Relaxed surfaces of TeCa5S4 (R-3m)

Miller indices refer to the conventional cell with roughly a = 4.1 Å, c = 50.6 Å. A slab's termination, or an adsorbate's site, needn't be the most stable one. Unless it was free, the lattice is the bulk crystal's, which may come from another functional.

A (1 0 -1 10) slab (20 Ca, 16 S and 4 Te atoms), relaxed in r2SCAN:
40
Lattice="4.1164 0 0 0 20.6558 0 0 0 24.0963" pbc="T T F"
Te 2.058 6.238 7.225
Ca 0 8.627 7.515
S 2.058 10.658 7.632
S 2.058 1.96 7.719
Ca 0 3.93 7.696
S 2.058 14.656 7.813
S 2.058 18.635 7.79
Ca 0 12.668 7.851
Ca 0 16.643 7.912
Ca 0 20.623 7.854
S 0 4.061 10.53
Ca 2.058 6.041 10.481
Te 0 8.339 10.527
Ca 2.058 10.666 10.478
S 0 0.031 10.628
Ca 2.058 2.041 10.556
Ca 2.058 18.675 10.63
S 0 12.652 10.662
Ca 2.058 14.652 10.669
S 0 16.663 10.694
S 2.058 2.089 13.403
Ca 0 4.1 13.427
S 2.058 6.1 13.435
Ca 0 0.077 13.466
Ca 0 16.711 13.54
S 2.058 18.721 13.468
Ca 0 8.085 13.618
Te 2.058 10.413 13.57
Ca 0 12.71 13.616
S 2.058 14.691 13.566
Ca 2.058 2.108 16.184
Ca 2.058 6.084 16.245
Ca 2.058 18.784 16.242
S 0 0.117 16.306
S 0 4.096 16.283
Ca 2.058 14.821 16.4
S 0 16.792 16.377
S 0 8.094 16.464
Ca 2.058 10.125 16.581
Te 0 12.514 16.871

A (10-17) slab (40 Ca, 32 S and 8 Te atoms), relaxed in r2SCAN:
80
Lattice="8.2329 0 0 -2.0582 18.8321 0 0 0 27.8133" pbc="T T F"
Te -0.001 0.477 6.724
Ca 1.884 2.646 7.647
Ca 6.348 2.647 7.647
S 4.116 4.382 8.032
S 0 4.561 8.159
Ca 2.075 6.421 8.655
Ca 6.158 6.421 8.655
S 0 8.329 8.92
S 4.116 8.321 8.915
Ca 2.055 10.264 9.342
Ca 6.178 10.265 9.343
S -0.001 12.208 9.538
S 4.117 12.205 9.535
Ca 6.174 18.079 9.665
Ca 2.058 14.143 9.893
Ca 6.175 14.146 9.904
S -0.001 16.113 10.063
S 4.118 16.112 10.064
Ca 2.058 17.954 10.442
Te 2.077 1.502 10.46
Te 6.155 1.502 10.46
Ca 0 3.882 10.937
Ca 4.116 3.858 10.868
S 2.063 5.824 11.371
S 6.169 5.823 11.37
Ca -0.001 7.835 11.73
Ca 4.117 7.831 11.753
S 2.056 9.795 12.081
S 6.177 9.797 12.081
Ca 4.111 11.792 12.348
Ca 0.005 11.786 12.359
S 2.058 13.781 12.653
S 6.175 13.761 12.658
Ca -0.04 15.777 12.897
Ca 4.156 15.777 12.898
S 2.058 17.742 13.24
S 6.175 17.746 13.266
Ca 2.025 0.835 13.567
Ca 6.208 0.836 13.567
Te 4.116 3.135 13.89
Te 0 3.163 13.923
Ca 2.091 5.463 14.247
Ca 6.142 5.463 14.247
S 4.117 7.385 14.547
S 0 7.389 14.574
Ca 2.098 9.353 14.917
Ca 6.135 9.354 14.915
S 0 11.35 15.161
S 4.116 11.37 15.156
Ca 2.053 13.344 15.455
Ca 6.18 13.339 15.465
S 0.002 15.336 15.732
S 4.114 15.334 15.732
Ca 2.059 17.296 16.083
Ca 6.174 17.3 16.06
S 2.053 0.475 16.443
S 6.18 0.475 16.443
Ca 0 2.441 16.945
Ca 4.116 2.417 16.876
Te 2.039 4.797 17.353
Te 6.194 4.797 17.353
Ca 0 7.177 17.372
S 6.174 9.018 17.75
S 2.06 9.017 17.75
Ca 0.001 10.988 17.92
Ca 4.116 10.985 17.91
Ca 4.117 7.052 18.148
S 2.059 12.922 18.275
S 6.174 12.926 18.278
Ca 0.004 14.867 18.472
Ca 4.113 14.866 18.47
S 2.058 16.801 18.893
S 6.175 16.809 18.898
Ca -0.016 18.71 19.158
Ca 4.133 18.71 19.159
S 4.117 1.738 19.654
S 0 1.917 19.781
Ca 2.233 3.653 20.166
Ca 6.002 3.652 20.166
Te 4.118 5.821 21.09
